Relaxed point defects in SrHfGeO5 (C2/c)

Each is one defect in a periodic cell, named by the atoms that it adds and removes. Nearby atoms may have rearranged, and its site needn't be the most stable one. Unless it was free, the lattice is the bulk crystal's, which may come from another functional.

Ti in place of one Hf atom (Ge10Hf9O50Sr10Ti, charge +1, atomic moments summing to 0.8 μB), loosely relaxed in HSE06:
80
Lattice="6.4934 4.6574 -6.8767 7.4484 4.6574 6.9051 10.4563 -4.6574 0.0213" pbc="T T T"
O 16.261 0.617 -5.215
Ge 12.735 1.722 -5.179
Sr 9.179 3.064 -5.147
O 13.686 0.615 -4.169
O 4.659 2.735 -4.215
O 11.643 2.693 -4.182
O 10.047 5.229 -4.077
Hf 8.48 0.004 -3.428
Hf 11.962 4.641 -3.427
Hf 15.441 -0.029 -3.317
O 10.391 -0.617 -2.799
O 6.907 4.079 -2.818
O 13.863 4.058 -2.784
O 8.831 1.957 -2.655
O 15.801 1.924 -2.643
O 12.322 6.605 -2.64
Sr 4.282 1.564 -1.767
Ge 11.207 -1.737 -1.697
O 14.657 -0.692 -1.689
O 7.719 -0.649 -1.71
Sr 18.192 1.618 -1.659
Ge 14.689 2.941 -1.693
Ge 7.741 2.974 -1.698
Ge 21.704 2.98 -1.662
O 11.195 3.986 -1.704
O 18.187 3.999 -1.668
Sr 14.695 6.228 -1.68
Sr 11.161 1.587 -1.641
O 10.128 -2.814 -0.776
O 13.582 1.906 -0.764
O 6.621 1.972 -0.754
O 10.144 6.646 -0.713
O 17.066 6.602 -0.728
O 5.053 -0.585 -0.589
O 15.513 4.036 -0.572
O 8.559 4.084 -0.593
O 22.598 4.088 -0.57
O 11.982 -0.634 -0.542
Hf 6.976 0.023 0.012
Hf 10.482 4.674 0.009
Hf 17.423 4.656 0.049
Hf 13.901 -0.019 0.068
O 8.9 0.631 0.618
O 12.383 5.266 0.625
O 19.342 5.261 0.65
O 15.824 0.573 0.668
O 14.27 7.415 0.715
O 14.221 -1.999 0.765
O 7.356 -1.925 0.759
O 1.662 0.584 0.767
O 10.813 2.741 0.818
O 17.773 2.7 0.812
Sr 9.778 -1.551 1.642
O 6.239 0.668 1.746
Ge 2.673 1.68 1.744
O 9.724 5.346 1.747
Ge 13.205 6.396 1.711
O 13.178 0.673 1.761
Ge 9.71 1.718 1.76
Ge 16.666 1.687 1.761
Sr 6.187 3.053 1.758
Sr 13.205 3.082 1.753
Sr 20.163 3.086 1.764
O 16.683 5.336 1.764
O 12.08 -1.935 2.738
O 8.599 2.726 2.715
O 15.574 2.711 2.714
O 14.033 5.304 2.836
O 10.53 0.598 2.857
O 17.51 0.59 2.874
Hf 8.977 4.678 3.415
Hf 12.441 0.016 3.504
O 14.372 -0.572 4.122
O 10.845 4.052 4.097
O 19.785 1.94 4.255
O 12.794 1.957 4.255
Sr 15.2 1.611 5.198
Ge 11.686 2.956 5.209
O 8.234 4.041 5.253
Ti 7.472 4.59 6.737

Ti in place of one Hf atom (Ge10Hf9O50Sr10Ti), relaxed in HSE06:
80
Lattice="6.4934 4.6574 -6.8767 7.4484 4.6574 6.9051 10.4563 -4.6574 0.0213" pbc="T T T"
O 16.245 0.587 -5.232
Ge 12.715 1.707 -5.152
Sr 9.196 3.073 -5.175
O 4.632 2.715 -4.216
O 11.609 2.71 -4.194
O 13.564 0.607 -4.056
O 10.034 5.244 -4.068
Hf 8.479 0 -3.43
Hf 15.465 -0.001 -3.449
Hf 11.946 4.656 -3.421
O 10.38 -0.628 -2.795
O 6.916 4.057 -2.845
O 13.857 4.072 -2.8
O 8.836 1.943 -2.651
O 15.808 1.951 -2.695
O 12.308 6.603 -2.64
Ge 11.205 -1.733 -1.678
O 7.72 -0.666 -1.708
O 14.715 -0.658 -1.723
Sr 4.254 1.592 -1.734
Sr 11.2 1.586 -1.69
Sr 18.201 1.596 -1.705
Ge 7.73 2.964 -1.712
Ge 14.702 2.955 -1.725
O 11.19 3.989 -1.694
O 18.195 3.985 -1.69
Ge 21.697 2.978 -1.645
Sr 14.654 6.277 -1.63
O 13.602 1.931 -0.774
O 6.623 1.953 -0.762
O 10.116 -2.759 -0.718
O 10.123 6.625 -0.722
O 17.07 6.595 -0.739
O 5.06 -0.601 -0.596
O 12.027 -0.615 -0.576
O 15.523 4.044 -0.594
O 8.544 4.072 -0.596
O 22.557 4.067 -0.539
Hf 6.973 0.007 0.018
Hf 13.95 -0.01 0.011
Hf 10.453 4.667 0.035
Hf 17.431 4.65 0.028
Ti 13.943 9.31 0.027
O 1.851 0.59 0.584
O 8.882 0.614 0.639
O 15.86 0.585 0.643
O 12.376 5.272 0.623
O 19.344 5.258 0.643
O 14.281 -1.967 0.768
O 7.335 -1.937 0.784
O 10.802 2.726 0.82
O 17.78 2.705 0.807
O 14.283 7.418 0.763
Sr 9.755 -1.621 1.669
O 6.21 0.672 1.737
O 13.214 0.669 1.739
Ge 2.706 1.679 1.691
Sr 6.204 3.061 1.749
Sr 13.204 3.072 1.735
Ge 13.197 6.39 1.725
Ge 9.703 1.702 1.77
Ge 16.674 1.693 1.758
Sr 20.145 3.066 1.788
O 9.688 5.316 1.769
O 16.684 5.325 1.753
O 12.097 -1.945 2.686
O 8.597 2.706 2.742
O 15.569 2.715 2.698
O 10.546 0.585 2.846
O 14.026 5.287 2.84
O 17.488 0.6 2.89
Hf 12.458 0.002 3.467
Hf 8.939 4.659 3.495
O 14.37 -0.585 4.116
O 10.842 4.053 4.102
O 12.795 1.949 4.239
O 19.772 1.943 4.262
Sr 15.208 1.586 5.22
Ge 11.689 2.951 5.197
O 8.161 4.07 5.278

Ti in place of one Hf atom (Ge10Hf9O50Sr10Ti, charge -1, atomic moments summing to 0.9 μB), relaxed in HSE06:
80
Lattice="6.4934 4.6574 -6.8767 7.4484 4.6574 6.9051 10.4563 -4.6574 0.0213" pbc="T T T"
O 16.27 0.621 -5.161
Sr 9.161 3.106 -5.186
Ge 12.714 1.705 -5.139
O 4.639 2.699 -4.194
O 11.607 2.713 -4.19
O 13.549 0.596 -4.041
O 10.044 5.268 -4.03
Hf 15.473 -0.003 -3.458
Hf 8.479 0.001 -3.427
Hf 11.944 4.664 -3.413
O 10.396 -0.588 -2.814
O 6.924 4.052 -2.834
O 13.855 4.086 -2.782
O 15.804 1.955 -2.675
O 8.83 1.938 -2.641
O 12.299 6.598 -2.637
Ge 11.206 -1.703 -1.689
O 7.729 -0.679 -1.704
O 14.733 -0.658 -1.702
Sr 4.206 1.6 -1.677
Sr 11.217 1.591 -1.709
Sr 18.188 1.592 -1.712
Ge 7.717 2.949 -1.703
Ge 14.707 2.968 -1.714
O 11.185 3.98 -1.695
O 18.196 3.991 -1.686
Ge 21.662 2.96 -1.644
Sr 14.626 6.298 -1.588
O 6.607 1.935 -0.761
O 13.604 1.953 -0.76
O 10.075 6.571 -0.766
O 10.089 -2.669 -0.74
O 17.072 6.602 -0.746
O 5.065 -0.606 -0.597
O 12.058 -0.584 -0.601
O 8.523 4.049 -0.577
O 15.528 4.054 -0.582
O 22.421 4.033 -0.495
Ti 0.004 0.001 0.001
Hf 6.974 -0.006 0.017
Hf 13.967 0.011 0.012
Hf 10.438 4.648 0.039
Hf 17.432 4.666 0.034
O 1.986 0.627 0.547
O 8.877 0.606 0.635
O 15.882 0.611 0.628
O 19.342 5.266 0.647
O 12.347 5.244 0.652
O 7.334 -1.942 0.797
O 14.331 -1.911 0.818
O 10.801 2.707 0.81
O 17.799 2.725 0.812
O 14.316 7.329 0.791
Sr 9.781 -1.638 1.637
O 6.209 0.669 1.736
O 13.219 0.68 1.745
Ge 2.744 1.701 1.696
Sr 20.198 3.06 1.73
Ge 13.199 6.363 1.74
Ge 9.699 1.692 1.766
Ge 16.689 1.711 1.753
Sr 6.221 3.068 1.758
Sr 13.19 3.069 1.757
O 9.672 5.318 1.752
O 16.679 5.34 1.755
O 12.107 -1.938 2.688
O 8.602 2.705 2.727
O 15.576 2.722 2.692
O 10.55 0.575 2.834
O 17.483 0.607 2.883
O 14.011 5.247 2.863
Hf 12.462 -0.003 3.464
Hf 8.932 4.663 3.509
O 14.361 -0.607 4.084
O 10.856 4.065 4.093
O 12.799 1.948 4.241
O 19.766 1.961 4.245
Sr 15.243 1.555 5.24
Ge 11.691 2.956 5.19
O 8.136 4.04 5.212

Ti in place of one Hf atom (Ge10Hf9O50Sr10Ti, charge +4), loosely relaxed in HSE06:
80
Lattice="6.4934 4.6574 -6.8767 7.4484 4.6574 6.9051 10.4563 -4.6574 0.0213" pbc="T T T"
Ti 6.881 4.575 -6.343
O 16.189 0.598 -5.249
Ge 12.735 1.661 -5.168
Sr 9.419 2.898 -5.018
O 4.62 2.701 -4.255
O 13.588 0.537 -4.113
O 11.703 2.676 -4.136
O 10.128 5.837 -3.617
Hf 12.217 4.578 -3.407
Hf 15.401 -0.08 -3.348
O 10.384 -0.602 -2.876
O 14.049 4.051 -2.866
O 6.882 4.038 -2.839
O 8.82 1.911 -2.693
O 15.772 1.874 -2.646
O 12.439 6.564 -2.612
Ge 10.762 7.046 -2.348
Ge 11.344 -1.621 -1.859
O 11.202 4.005 -1.79
O 7.762 -0.739 -1.681
O 14.653 -0.718 -1.695
Sr 4.266 1.536 -1.731
Sr 11.136 1.583 -1.652
Ge 7.719 2.922 -1.741
Ge 14.724 2.909 -1.66
O 18.147 3.935 -1.682
Sr 14.715 6.251 -1.639
Sr 17.998 1.52 -1.475
O 6.61 1.905 -0.802
O 13.549 1.936 -0.774
O 10.064 6.548 -0.816
O 10.34 -2.794 -0.72
O 17.014 6.586 -0.659
O 5.059 -0.639 -0.631
O 12.009 -0.621 -0.602
O 8.546 3.987 -0.589
O 15.493 4.032 -0.553
Hf 10.476 4.614 -0.054
Hf 6.949 -0.023 -0.016
Hf 13.925 0.017 0.046
Hf 17.417 4.619 0.044
O 15.845 0.625 0.588
O 12.399 5.258 0.568
O 19.345 5.269 0.591
O 8.795 0.623 0.703
O 7.334 -1.969 0.768
O 14.266 -1.944 0.779
O 10.786 2.711 0.8
O 17.763 2.696 0.844
O 14.295 7.416 0.857
O 2.062 0.456 1.028
Sr 6.282 3.045 1.574
O 6.033 0.622 1.671
O 13.145 0.635 1.749
Sr 13.211 3.036 1.686
Sr 20.162 3.069 1.661
O 9.759 5.327 1.693
Ge 9.659 1.733 1.762
Ge 16.635 1.689 1.772
O 16.638 5.257 1.761
Ge 13.157 6.299 1.765
Ge 13.203 -2.773 1.886
Sr 9.523 -1.533 1.939
O 11.915 -1.865 2.624
O 15.523 2.651 2.748
O 8.562 2.756 2.731
O 17.5 0.556 2.822
O 10.427 0.643 2.92
O 13.962 5.216 2.885
Hf 8.959 4.714 3.297
Hf 12.297 0.027 3.468
Hf 15.875 4.605 3.477
O 14.296 -0.655 4.055
O 19.812 1.964 4.134
O 12.678 1.958 4.215
O 10.604 4.023 4.28
Sr 14.92 1.57 5.18
Ge 11.606 2.927 5.239
O 7.99 4.438 5.403
O 17.32 0.603 5.654
